Relaxed structures from a DFT study of As on S's site in free-standing monolayer 1T-SnS2

They can include metastable forms and reference structures, such as a clean host or a free molecule. Learned potentials proposed many of the starting structures, and made any amorphous part.

A slab (AsS71Sn36, charge +2, net moment 1 μB), relaxed in r2SCAN+rVV10:
108
Lattice="21.931 0 0 -10.9655 18.9928 0 0 0 19" pbc="T T F"
S 18.161 4.228 7.547
S 0.041 4.148 7.614
S 3.786 4.256 7.628
S 14.466 4.274 7.616
S -1.834 7.402 7.638
S 1.854 7.382 7.681
S 5.512 7.404 7.74
S 12.757 7.417 7.746
S 16.409 7.409 7.691
S 0.006 10.572 7.746
S 12.823 1.042 7.846
S 20.125 0.959 7.813
S 7.331 4.208 7.792
S 10.932 4.213 7.788
S 9.136 7.395 7.774
S -3.666 10.575 7.757
S 3.663 10.562 7.772
S 7.316 10.561 7.793
S 10.962 10.568 7.806
S 14.605 10.578 7.791
S -5.494 13.743 7.847
S -1.829 13.737 7.823
S 1.839 13.741 7.826
S 5.485 13.728 7.837
S 9.149 13.712 7.844
S 1.741 1.022 7.93
S 5.456 1.035 7.869
S 9.138 1.045 7.855
S 16.583 1.056 7.923
S 12.785 13.75 7.872
S -7.338 16.9 7.919
S -3.666 16.886 7.872
S 0.012 16.888 7.859
S 3.69 16.907 7.882
S 7.323 16.866 7.887
S 10.966 16.947 7.977
Sn 19.995 3.23 8.826
Sn 2.03 3.242 8.973
Sn 16.223 3.274 8.96
Sn -3.669 6.387 9.088
Sn 0.004 6.356 9.08
Sn 7.321 6.339 9.238
Sn 10.948 6.342 9.24
Sn 3.688 6.363 9.163
Sn 14.577 6.38 9.166
Sn -5.489 9.524 9.215
Sn -1.826 9.517 9.181
Sn 1.827 9.509 9.2
Sn 5.484 9.499 9.239
Sn 5.54 3.16 9.264
Sn 9.134 3.165 9.293
Sn 12.725 3.165 9.252
Sn 9.136 9.497 9.264
Sn 12.785 9.508 9.255
Sn 7.3 12.635 9.294
Sn 10.975 12.639 9.316
Sn -7.31 12.668 9.305
Sn -3.654 12.672 9.279
Sn 0.002 12.671 9.268
Sn 3.652 12.657 9.28
Sn -1.825 15.825 9.325
Sn 1.83 15.827 9.327
Sn 5.486 15.8 9.348
Sn -3.648 18.981 9.336
Sn -0.001 18.982 9.324
Sn 9.148 15.74 9.353
Sn -5.48 15.826 9.353
Sn 12.792 15.816 9.399
Sn 7.395 18.881 9.399
Sn -7.307 18.978 9.395
Sn 3.66 18.985 9.36
Sn 10.925 18.98 9.531
S -1.815 5.189 10.453
S 1.766 5.179 10.548
S 16.508 5.19 10.545
S -3.641 8.394 10.633
S -0.012 8.385 10.619
S 3.581 2.191 10.708
S 14.687 2.196 10.68
S 5.447 5.282 10.677
S 9.136 5.287 10.728
S 12.825 5.284 10.674
S 3.618 8.4 10.673
S 7.294 8.427 10.713
S 10.972 8.427 10.72
S 14.651 8.407 10.686
S -5.468 11.577 10.736
S -1.823 11.569 10.709
S 1.817 11.575 10.717
S 5.46 11.567 10.742
S 7.304 2.125 10.779
S 10.974 2.123 10.77
S 9.131 11.578 10.757
S 12.81 11.571 10.764
S 7.289 14.707 10.799
S 10.972 14.713 10.829
S -7.295 14.753 10.821
S -3.644 14.755 10.788
S 0.004 14.756 10.775
S 3.651 14.761 10.788
S -5.468 17.949 10.831
S -1.818 17.938 10.799
S 1.834 17.951 10.806
S 5.505 17.974 10.83
S 18.977 2.028 10.908
S 9.084 17.739 10.912
S -9.111 17.94 10.905
As -0.758 1.835 11.453

A slab (AsS71Sn36, net moment 1 μB), relaxed in r2SCAN+rVV10:
108
Lattice="21.931 0 0 -10.9655 18.9928 0 0 0 19" pbc="T T F"
S 3.701 4.247 7.848
S 1.82 1.033 7.889
S 5.481 1.054 7.911
S 9.139 1.058 7.925
S 12.796 1.056 7.942
S -0.02 4.233 7.876
S 7.32 4.221 7.913
S 10.971 4.219 7.931
S 14.634 4.214 7.95
S -1.838 7.391 7.903
S 1.827 7.389 7.905
S 5.49 7.394 7.91
S 9.14 7.387 7.923
S 12.794 7.381 7.928
S 16.447 7.375 7.925
S 14.616 10.548 7.911
S -3.657 10.554 7.902
S 0.001 10.556 7.906
S 3.658 10.553 7.921
S 7.312 10.556 7.928
S 10.962 10.554 7.927
S -5.483 13.717 7.903
S -1.825 13.72 7.908
S 1.832 13.721 7.921
S 5.484 13.72 7.938
S 9.139 13.73 7.948
S 12.783 13.722 7.926
S -7.314 16.874 7.909
S -3.653 16.883 7.909
S 0.004 16.886 7.923
S 3.659 16.886 7.943
S 20.078 1.037 7.966
S 16.45 1.055 7.97
S 18.306 4.195 7.986
S 7.311 16.883 7.969
S 10.959 16.923 7.993
Sn 1.874 3.198 9.206
Sn 10.966 -0.001 9.396
Sn 14.622 -0.001 9.419
Sn 18.281 0.002 9.447
Sn 5.496 3.16 9.365
Sn 9.142 3.164 9.391
Sn 12.795 3.164 9.406
Sn 16.45 3.161 9.438
Sn -3.656 6.337 9.4
Sn -0.016 6.334 9.364
Sn 3.658 6.348 9.361
Sn 7.313 6.333 9.382
Sn 10.967 6.331 9.394
Sn 14.622 6.329 9.402
Sn -5.483 9.499 9.374
Sn -1.83 9.5 9.369
Sn 1.823 9.502 9.375
Sn 5.484 9.501 9.388
Sn 9.139 9.497 9.393
Sn 12.793 9.496 9.386
Sn -7.308 12.66 9.374
Sn -3.656 12.663 9.368
Sn -0.001 12.664 9.377
Sn 3.654 12.664 9.392
Sn 7.309 12.663 9.403
Sn 10.965 12.663 9.401
Sn -9.134 15.822 9.405
Sn -5.483 15.825 9.372
Sn -1.827 15.827 9.378
Sn 1.828 15.828 9.394
Sn 5.482 15.828 9.417
Sn 9.133 15.828 9.438
Sn -7.32 18.98 9.372
Sn -3.655 18.988 9.38
Sn -0.005 0.021 9.488
Sn -1.803 3.152 9.47
S 3.61 2.129 10.802
S 7.297 2.11 10.85
S 1.82 5.234 10.797
S 5.466 5.268 10.827
S 0.006 8.443 10.833
S 3.648 8.431 10.846
S -3.66 8.464 10.843
S -5.48 11.608 10.836
S -1.828 11.608 10.836
S 1.824 11.605 10.847
S -7.293 14.754 10.846
S -3.655 14.772 10.838
S -0.005 14.77 10.849
S -5.479 17.942 10.838
S 10.954 2.11 10.865
S 14.6 2.112 10.888
S 18.236 2.097 10.932
S -1.832 5.349 10.87
S 9.129 5.275 10.854
S 12.787 5.279 10.866
S 16.446 5.288 10.878
S 7.304 8.435 10.852
S 10.964 8.44 10.857
S 14.622 8.448 10.851
S 5.476 11.596 10.861
S 9.136 11.598 10.864
S 12.8 11.603 10.851
S 7.299 14.749 10.886
S 3.646 14.765 10.867
S 10.973 14.76 10.879
S -9.076 17.892 10.879
S -1.832 17.936 10.85
S 1.817 17.934 10.869
S 5.467 17.929 10.891
S 9.099 17.899 10.936
As -0.018 2.1 11.152

A slab (AsS71Sn36, net moment 1 μB), relaxed in r2SCAN+rVV10:
108
Lattice="21.931 0 0 -10.9655 18.9928 0 0 0 19" pbc="T T F"
S 5.479 1.057 8.012
S 9.136 1.056 7.968
S 12.794 1.055 7.968
S 16.447 1.056 8.013
S 3.667 4.227 8.037
S 7.311 4.223 7.985
S 10.967 4.224 7.967
S 14.624 4.222 7.988
S 18.276 4.219 8.046
S -1.822 7.374 8.019
S 1.823 7.375 8.019
S 5.483 7.386 7.988
S 9.138 7.388 7.972
S 12.796 7.387 7.973
S 16.452 7.382 7.991
S -3.653 10.547 7.971
S 0 10.543 7.977
S 3.653 10.547 7.971
S 7.313 10.554 7.969
S 10.966 10.557 7.973
S 14.62 10.552 7.969
S -5.484 13.719 7.97
S -1.828 13.714 7.959
S 1.827 13.714 7.959
S 5.483 13.717 7.97
S 9.141 13.724 7.99
S 12.79 13.725 7.991
S -7.314 16.888 8.012
S -3.66 16.884 7.973
S -0.001 16.882 7.957
S 3.657 16.883 7.973
S 7.311 16.883 8.012
S 10.965 16.894 8.048
S 20.081 1.05 8.078
S 1.838 1.061 8.089
S 0.004 4.21 8.108
Sn 9.15 3.165 9.437
Sn 12.784 3.164 9.438
Sn 10.967 6.334 9.437
Sn -5.486 9.505 9.44
Sn 5.488 9.507 9.439
Sn 9.141 9.499 9.438
Sn 12.792 9.498 9.438
Sn -7.306 12.658 9.439
Sn -3.654 12.662 9.428
Sn -0.001 12.662 9.426
Sn 3.653 12.661 9.428
Sn 7.306 12.658 9.44
Sn -5.478 15.823 9.448
Sn -1.826 15.825 9.424
Sn 1.824 15.825 9.424
Sn 5.475 15.821 9.448
Sn -3.648 18.99 9.446
Sn -0.001 18.991 9.426
Sn 3.645 18.989 9.447
Sn 1.923 3.209 9.549
Sn 5.523 3.163 9.483
Sn 16.412 3.161 9.487
Sn 0 6.337 9.52
Sn 7.32 6.337 9.45
Sn 14.615 6.336 9.452
Sn -3.668 6.357 9.49
Sn 3.673 6.364 9.486
Sn -1.829 9.501 9.452
Sn 1.829 9.501 9.451
Sn 10.966 12.659 9.453
Sn -9.123 15.81 9.489
Sn 9.119 15.808 9.488
Sn -7.301 18.986 9.507
Sn 7.296 18.984 9.504
Sn 20.019 3.19 9.562
Sn 10.956 18.93 9.558
S 7.353 2.107 10.923
S 10.965 2.107 10.9
S 14.577 2.106 10.925
S 5.509 5.289 10.933
S 9.149 5.278 10.905
S 12.784 5.277 10.906
S 16.424 5.287 10.937
S 10.966 8.443 10.903
S 14.616 8.45 10.908
S -3.672 8.477 10.927
S 0.001 8.471 10.939
S 3.674 8.478 10.927
S 7.317 8.45 10.906
S -5.48 11.61 10.902
S -1.827 11.617 10.901
S 1.827 11.617 10.901
S 5.48 11.609 10.902
S 9.135 11.601 10.908
S 12.797 11.601 10.908
S -7.287 14.743 10.925
S 7.286 14.741 10.926
S -3.644 14.767 10.899
S -0.001 14.771 10.89
S 3.642 14.766 10.899
S 10.965 14.751 10.937
S -5.454 17.923 10.932
S -1.818 17.931 10.897
S 1.815 17.93 10.898
S 5.452 17.921 10.931
As 0.006 2.121 11.043
S 3.75 2.109 10.985
S 18.179 2.1 10.991
S -1.87 5.348 10.989
S 1.876 5.349 10.987
S -9.09 17.872 10.985
S 9.084 17.869 10.988

A slab (AsS71Sn36, net moment 1 μB), relaxed in r2SCAN+rVV10:
108
Lattice="21.931 0 0 -10.9655 18.9928 0 0 0 19" pbc="T T F"
S 0.12 4.297 7.701
S 3.847 4.286 7.808
S 20.027 0.904 7.947
S -1.852 7.442 7.871
S 1.861 7.416 7.89
S -0.002 10.594 7.939
S 7.375 4.207 8.031
S 18.281 4.191 7.961
S 5.542 7.398 7.953
S 9.183 7.367 8.034
S 16.432 7.379 8.01
S 7.337 10.531 7.996
S 10.987 10.532 8.037
S -3.688 10.6 7.974
S 3.667 10.558 7.96
S 14.618 10.561 8.03
S 1.818 13.737 8.005
S 5.471 13.7 8.006
S 9.155 13.675 8.022
S -5.512 13.761 8.046
S -1.851 13.759 8.016
S 7.285 16.821 8.044
S 5.446 1.05 8.069
S 16.469 1.007 8.148
S 1.677 1.054 8.139
S 9.143 1.052 8.096
S 12.811 1.056 8.134
S 11.021 4.196 8.104
S 14.651 4.189 8.121
S 12.824 7.353 8.067
S 12.781 13.744 8.07
S -7.367 16.924 8.108
S -3.683 16.906 8.073
S -0.018 16.908 8.07
S 3.647 16.894 8.077
S 10.958 16.938 8.16
Sn -1.672 3.214 9.017
Sn 2.035 3.295 9.094
Sn -0.013 6.411 9.305
Sn -3.632 6.372 9.427
Sn 3.691 6.378 9.365
Sn -1.834 9.533 9.392
Sn 1.827 9.529 9.392
Sn 5.493 9.492 9.442
Sn -0.01 12.681 9.45
Sn 7.299 0.004 9.548
Sn 5.549 3.166 9.472
Sn 7.345 6.332 9.473
Sn 10.998 6.318 9.543
Sn 14.652 6.322 9.546
Sn -5.478 9.516 9.468
Sn 9.158 9.479 9.493
Sn 12.812 9.482 9.514
Sn 7.297 12.62 9.472
Sn 10.977 12.632 9.515
Sn -3.67 12.688 9.477
Sn 3.646 12.656 9.456
Sn 14.611 12.674 9.511
Sn 9.112 15.733 9.514
Sn -1.841 15.841 9.522
Sn 1.819 15.827 9.517
Sn 5.465 15.785 9.516
Sn -5.51 15.852 9.546
Sn 7.314 18.883 9.539
Sn 3.6 0.018 9.58
Sn 12.826 3.149 9.608
Sn 9.175 3.162 9.555
Sn 16.47 3.16 9.591
Sn 12.755 15.837 9.589
Sn 0.003 18.989 9.571
Sn 3.663 18.97 9.607
Sn 10.783 18.969 9.748
S 1.778 5.198 10.728
S -1.77 5.36 10.75
S 0.029 8.45 10.832
S 3.57 2.226 10.873
S 5.453 5.29 10.885
S 3.628 8.412 10.873
S 7.303 8.427 10.934
S -3.632 8.478 10.891
S -1.823 11.61 10.906
S 1.82 11.592 10.901
S 5.455 11.558 10.926
S 7.289 2.13 11.003
S 9.133 5.288 10.993
S 12.827 5.28 11.033
S 16.535 5.339 10.995
S 10.972 8.435 10.984
S 14.66 8.444 10.972
S -5.476 11.617 10.951
S 9.13 11.571 10.956
S 12.803 11.589 10.982
S 3.642 14.725 10.966
S 7.268 14.662 10.966
S 10.949 14.704 11.009
S -7.326 14.777 11.011
S -3.665 14.777 10.98
S -0.014 14.755 10.964
S -1.845 17.935 11.015
S 1.812 17.912 11.035
S 5.478 17.863 11.027
S -5.511 17.976 11.021
S 10.972 2.105 11.05
S 14.633 2.083 11.097
S 9.005 17.676 11.077
S -9.157 17.962 11.084
S 18.586 1.808 11.239
As -1.073 2.105 11.299

A slab (AsS71Sn36, charge +1), relaxed in r2SCAN+rVV10:
108
Lattice="21.931 0 0 -10.9655 18.9928 0 0 0 19" pbc="T T F"
S 0.112 4.285 7.692
S 3.84 4.286 7.793
S -1.848 7.452 7.836
S 18.267 4.162 7.936
S 1.864 7.414 7.87
S 5.537 7.402 7.933
S -0.004 10.598 7.921
S 3.668 10.557 7.945
S 20.032 0.892 7.954
S 7.375 4.205 8.011
S 14.634 4.201 8.025
S 9.178 7.369 8.001
S 12.815 7.367 8.018
S 16.441 7.377 7.965
S 7.331 10.533 7.976
S 10.986 10.537 8.01
S -3.681 10.604 7.952
S 14.614 10.566 8.004
S 1.82 13.743 7.993
S 5.472 13.698 7.992
S 9.15 13.681 8.01
S -5.514 13.77 8.037
S -1.85 13.763 8.006
S 7.286 16.826 8.04
S 5.442 1.047 8.067
S 16.487 1.037 8.13
S 9.142 1.056 8.084
S 12.822 1.052 8.107
S 11.009 4.198 8.062
S 12.783 13.749 8.06
S -7.369 16.93 8.114
S -3.687 16.91 8.071
S -0.009 16.907 8.061
S 3.649 16.891 8.058
S 1.652 1.061 8.158
S 10.95 16.94 8.164
Sn -1.669 3.204 9.025
Sn 2.038 3.297 9.087
Sn -0.01 6.412 9.274
Sn 3.693 6.379 9.346
Sn 7.343 6.333 9.449
Sn -3.625 6.39 9.377
Sn -5.478 9.527 9.437
Sn -1.832 9.542 9.367
Sn 1.828 9.531 9.376
Sn 5.491 9.493 9.425
Sn -0.009 12.684 9.438
Sn 3.646 12.653 9.443
Sn 7.298 0.003 9.543
Sn 5.552 3.166 9.461
Sn 9.175 3.164 9.53
Sn 16.434 3.182 9.452
Sn 10.992 6.323 9.497
Sn 14.643 6.333 9.479
Sn 9.155 9.48 9.465
Sn 12.81 9.486 9.478
Sn 7.296 12.615 9.458
Sn 10.976 12.63 9.498
Sn -7.32 12.678 9.497
Sn -3.67 12.694 9.465
Sn 9.112 15.723 9.509
Sn -1.841 15.841 9.516
Sn 1.82 15.823 9.505
Sn 5.466 15.775 9.502
Sn -5.51 15.853 9.546
Sn 3.599 0.017 9.59
Sn 12.818 3.154 9.554
Sn 12.753 15.835 9.59
Sn 7.324 18.874 9.55
Sn 0.001 18.986 9.556
Sn 3.662 18.959 9.579
Sn 10.777 18.962 9.759
S 1.768 5.187 10.709
S -1.787 5.362 10.706
S 0.015 8.447 10.806
S 3.572 2.231 10.868
S 5.451 5.292 10.868
S 16.547 5.251 10.9
S 3.627 8.408 10.856
S 7.304 8.425 10.911
S 10.984 8.428 10.947
S 14.667 8.429 10.931
S -3.634 8.472 10.858
S -5.478 11.614 10.932
S -1.825 11.603 10.89
S 1.819 11.591 10.888
S 5.456 11.553 10.911
S 9.131 11.566 10.936
S 7.306 2.132 10.989
S 10.992 2.111 11.021
S 14.72 2.117 11.017
S 9.145 5.285 10.961
S 12.841 5.278 10.974
S 12.809 11.575 10.959
S 3.638 14.73 10.953
S 7.267 14.657 10.956
S 10.946 14.696 11.003
S -7.323 14.776 11.007
S -3.666 14.777 10.975
S -0.009 14.759 10.955
S -1.841 17.94 11.007
S 1.82 17.919 11.017
S 5.47 17.871 11.009
S -5.508 17.972 11.022
S 9.01 17.663 11.08
S -9.173 17.969 11.089
S 18.569 1.823 11.21
As -1.078 2.103 11.308

A slab (AsS71Sn36, charge +1), relaxed in r2SCAN+rVV10:
108
Lattice="21.931 0 0 -10.9655 18.9928 0 0 0 19" pbc="T T F"
S 19.995 1.119 7.692
S 18.132 4.345 7.797
S 7.266 16.827 7.834
S 12.78 1.058 7.944
S 16.409 1.068 7.866
S 14.581 4.256 7.931
S 3.616 16.85 7.919
S 11.026 16.898 7.938
S 2.012 1.074 7.959
S 9.158 1.05 8.001
S 7.334 4.243 8.022
S 10.969 4.243 7.979
S 9.14 7.405 8.016
S 12.789 7.425 8.003
S 16.433 7.446 8.017
S 3.625 10.491 8.046
S 7.302 10.532 8.008
S 10.972 10.575 8.021
S 1.798 13.668 8.013
S 5.451 13.661 7.953
S 9.151 13.71 7.966
S 12.807 13.734 8.031
S -0.02 16.857 8
S 5.545 1.059 8.054
S 1.817 7.306 8.128
S -1.797 7.351 8.078
S 5.46 7.355 8.071
S -0.006 10.505 8.084
S -3.655 10.551 8.095
S 14.622 10.597 8.068
S -5.491 13.739 8.119
S -1.843 13.691 8.073
S -7.31 16.92 8.14
S -3.659 16.868 8.071
S 0.087 4.062 8.169
S 3.614 4.174 8.18
Sn 21.824 0.116 9.018
Sn 19.886 3.277 9.095
Sn 16.389 3.169 9.343
Sn 7.247 18.938 9.272
Sn 12.793 3.17 9.423
Sn 14.604 6.353 9.45
Sn 7.283 12.646 9.438
Sn 1.815 15.803 9.442
Sn 5.446 15.796 9.364
Sn 9.073 15.819 9.377
Sn 0.014 18.984 9.447
Sn 3.627 18.971 9.372
Sn 7.365 0.007 9.515
Sn 5.587 3.19 9.526
Sn 9.187 3.172 9.466
Sn 10.972 6.349 9.469
Sn 7.334 6.351 9.508
Sn 18.242 6.386 9.468
Sn -5.498 9.524 9.538
Sn 5.475 9.474 9.505
Sn 9.14 9.511 9.483
Sn 12.788 9.519 9.5
Sn -0.003 12.638 9.528
Sn 3.636 12.629 9.47
Sn 10.954 12.676 9.481
Sn -1.818 15.818 9.516
Sn 12.789 15.802 9.46
Sn 3.752 0.066 9.56
Sn 0.013 6.269 9.603
Sn 3.67 6.288 9.604
Sn -1.822 9.479 9.556
Sn 1.82 9.455 9.559
Sn -7.311 12.684 9.562
Sn -3.649 12.661 9.568
Sn -5.455 15.845 9.592
Sn 1.949 3.014 9.773
S 18.382 2.096 10.709
S 9.043 17.923 10.706
S 5.471 17.944 10.802
S 11.03 2.11 10.915
S 14.666 2.097 10.852
S -1.893 5.139 10.877
S 16.45 5.232 10.869
S 9.181 5.285 10.944
S 12.813 5.272 10.911
S 5.477 11.603 10.937
S 9.127 11.649 10.934
S 3.661 14.773 10.892
S 7.274 14.771 10.857
S 10.937 14.866 10.902
S 1.85 17.934 10.889
S 7.435 2.126 10.969
S 5.561 5.294 11.016
S -3.672 8.42 10.998
S -0.016 8.398 11.036
S 3.661 8.424 11.019
S 14.609 8.436 10.965
S 7.333 8.468 10.966
S 10.97 8.459 10.95
S -5.497 11.623 11.031
S -1.821 11.589 11.02
S 1.832 11.592 10.985
S 12.767 11.641 10.979
S -7.366 14.848 11.027
S -3.633 14.77 11.03
S 0.02 14.768 10.964
S -1.778 17.939 10.963
S -5.418 17.956 11.021
S 3.956 2.13 11.094
S 1.818 5.224 11.103
S -9.04 18.325 11.209
As 0.542 1.169 11.308

A slab (AsS71Sn36, charge +2, net moment 1 μB), relaxed in HSE06:
108
Lattice="21.9573 0 0 -10.9787 19.0156 0 0 0 19" pbc="T T F"
S 18.178 4.236 7.53
S 0.035 4.147 7.612
S 3.799 4.267 7.602
S 14.472 4.287 7.589
S -1.837 7.41 7.626
S 1.852 7.387 7.668
S 5.518 7.416 7.72
S 12.768 7.43 7.725
S 16.427 7.417 7.675
S -3.669 10.586 7.741
S 0.005 10.583 7.731
S 9.15 1.048 7.834
S 12.839 1.046 7.829
S 20.155 0.959 7.815
S 7.341 4.216 7.772
S 10.942 4.222 7.769
S 9.145 7.406 7.754
S 3.664 10.573 7.752
S 7.323 10.576 7.771
S 10.974 10.584 7.783
S 14.623 10.591 7.77
S 5.489 13.747 7.815
S 9.16 13.734 7.823
S -5.499 13.761 7.825
S -1.83 13.753 7.804
S 1.84 13.759 7.807
S 0.013 16.91 7.84
S 1.737 1.028 7.936
S 5.465 1.038 7.85
S 16.612 1.069 7.927
S 12.802 13.771 7.85
S -7.345 16.925 7.902
S -3.669 16.907 7.851
S 3.695 16.935 7.868
S 7.331 16.89 7.873
S 10.979 16.978 7.975
Sn 20.005 3.235 8.794
Sn 2.05 3.253 8.936
Sn 16.222 3.288 8.922
Sn -3.675 6.397 9.06
Sn 0.001 6.361 9.055
Sn 3.694 6.375 9.128
Sn 14.589 6.394 9.131
Sn 5.554 3.163 9.231
Sn 12.732 3.17 9.22
Sn 7.33 6.349 9.204
Sn 10.958 6.354 9.206
Sn -5.497 9.537 9.182
Sn -1.828 9.529 9.151
Sn 1.828 9.52 9.168
Sn 5.49 9.514 9.203
Sn 9.145 9.512 9.227
Sn 12.798 9.524 9.218
Sn -3.658 12.688 9.243
Sn 0.002 12.687 9.234
Sn 3.656 12.674 9.243
Sn 9.145 3.17 9.259
Sn -7.318 12.685 9.266
Sn 7.306 12.652 9.255
Sn 10.988 12.657 9.277
Sn -5.485 15.846 9.316
Sn -1.826 15.845 9.288
Sn 1.832 15.848 9.293
Sn 5.491 15.821 9.314
Sn 9.156 15.757 9.325
Sn -3.65 19.004 9.298
Sn -0.001 19.006 9.289
Sn 3.663 19.013 9.335
Sn 12.811 15.835 9.368
Sn 7.414 18.898 9.383
Sn -7.311 19.003 9.367
Sn 10.941 18.993 9.532
S -1.824 5.196 10.409
S 1.776 5.183 10.499
S 16.519 5.195 10.494
S 14.688 2.206 10.632
S 5.455 5.29 10.625
S 12.837 5.294 10.623
S -3.65 8.406 10.587
S -0.012 8.396 10.574
S 3.624 8.412 10.623
S 14.664 8.421 10.635
S 7.319 2.128 10.729
S 10.982 2.127 10.721
S 3.602 2.198 10.659
S 9.146 5.296 10.678
S 7.303 8.44 10.661
S 10.983 8.442 10.668
S -5.475 11.593 10.685
S -1.826 11.585 10.661
S 1.819 11.591 10.667
S 5.465 11.582 10.689
S 9.141 11.595 10.703
S 12.825 11.588 10.71
S 7.292 14.719 10.749
S -3.648 14.773 10.736
S 0.004 14.776 10.725
S 3.654 14.781 10.737
S -1.819 17.96 10.747
S 10.987 14.728 10.78
S -7.3 14.768 10.769
S -5.467 17.97 10.781
S 1.834 17.974 10.759
S 5.511 17.998 10.785
S 19.044 2.024 10.881
S 9.082 17.742 10.883
S -9.105 17.951 10.868
As -0.748 1.779 11.47

A slab (AsS71Sn36, net moment 1 μB), relaxed in HSE06:
108
Lattice="21.9573 0 0 -10.9787 19.0156 0 0 0 19" pbc="T T F"
S 3.738 4.271 7.82
S 1.805 1.042 7.925
S 5.485 1.054 7.915
S 9.151 1.058 7.928
S -0.024 4.215 7.919
S 7.342 4.23 7.909
S 10.992 4.225 7.938
S -1.84 7.39 7.925
S 1.826 7.393 7.912
S 5.505 7.413 7.907
S 9.16 7.401 7.926
S 12.817 7.392 7.94
S 16.473 7.379 7.947
S -3.661 10.562 7.916
S -0.002 10.564 7.915
S 3.662 10.566 7.926
S 7.326 10.576 7.937
S 10.98 10.573 7.94
S 14.636 10.563 7.926
S -5.492 13.734 7.916
S -1.83 13.734 7.917
S 1.831 13.735 7.93
S 12.797 13.746 7.948
S -7.329 16.898 7.928
S -3.661 16.901 7.917
S 0.001 16.904 7.931
S 20.088 1.032 8.009
S 12.811 1.055 7.953
S 16.464 1.054 7.996
S 14.657 4.217 7.97
S 18.337 4.189 8.03
S 5.489 13.736 7.952
S 9.151 13.753 7.97
S 3.66 16.903 7.958
S 7.315 16.9 7.996
S 10.967 16.956 8.033
Sn 1.93 3.229 9.156
Sn 5.521 3.167 9.344
Sn 3.673 6.368 9.342
Sn 9.16 3.169 9.378
Sn 12.81 3.167 9.404
Sn -3.658 6.34 9.416
Sn -0.014 6.336 9.369
Sn 7.33 6.345 9.363
Sn 10.985 6.341 9.385
Sn 14.642 6.336 9.405
Sn -5.488 9.509 9.374
Sn -1.831 9.507 9.368
Sn 1.826 9.512 9.365
Sn 5.494 9.517 9.376
Sn 9.154 9.512 9.385
Sn 12.811 9.509 9.384
Sn -7.317 12.678 9.375
Sn -3.661 12.677 9.364
Sn -0.002 12.677 9.369
Sn 3.656 12.678 9.385
Sn 7.318 12.679 9.403
Sn 10.979 12.681 9.406
Sn -9.147 15.847 9.418
Sn -5.491 15.846 9.37
Sn -1.831 15.845 9.37
Sn 1.827 15.845 9.388
Sn 5.483 15.843 9.421
Sn -7.33 19.005 9.374
Sn -3.658 19.01 9.367
Sn -0.001 19.013 9.387
Sn 3.654 19.012 9.421
Sn 21.93 0.021 9.526
Sn 20.137 3.136 9.518
Sn 16.464 3.159 9.454
Sn 9.137 15.846 9.455
Sn 7.311 19.011 9.464
S 7.311 2.116 10.819
S 10.963 2.112 10.841
S 3.62 2.151 10.763
S 1.842 5.23 10.76
S 5.48 5.278 10.788
S 9.142 5.283 10.825
S 12.8 5.286 10.848
S 3.657 8.443 10.817
S 7.316 8.445 10.824
S -3.662 8.477 10.832
S 0.012 8.452 10.815
S 10.978 8.451 10.835
S 14.64 8.46 10.836
S -5.485 11.623 10.819
S -1.83 11.621 10.816
S 1.825 11.615 10.823
S 5.48 11.607 10.84
S 9.147 11.611 10.847
S 12.817 11.618 10.836
S -7.298 14.774 10.834
S -3.66 14.79 10.817
S -0.008 14.785 10.826
S 3.643 14.777 10.849
S -5.483 17.97 10.818
S -1.837 17.958 10.825
S 1.811 17.952 10.85
S 14.604 2.111 10.878
S 18.23 2.09 10.943
S 16.462 5.295 10.873
S -1.828 5.361 10.872
S 7.299 14.759 10.878
S 10.986 14.776 10.875
S -9.079 17.919 10.877
S 5.459 17.942 10.884
S 9.091 17.907 10.946
As -0.025 2.098 11.18
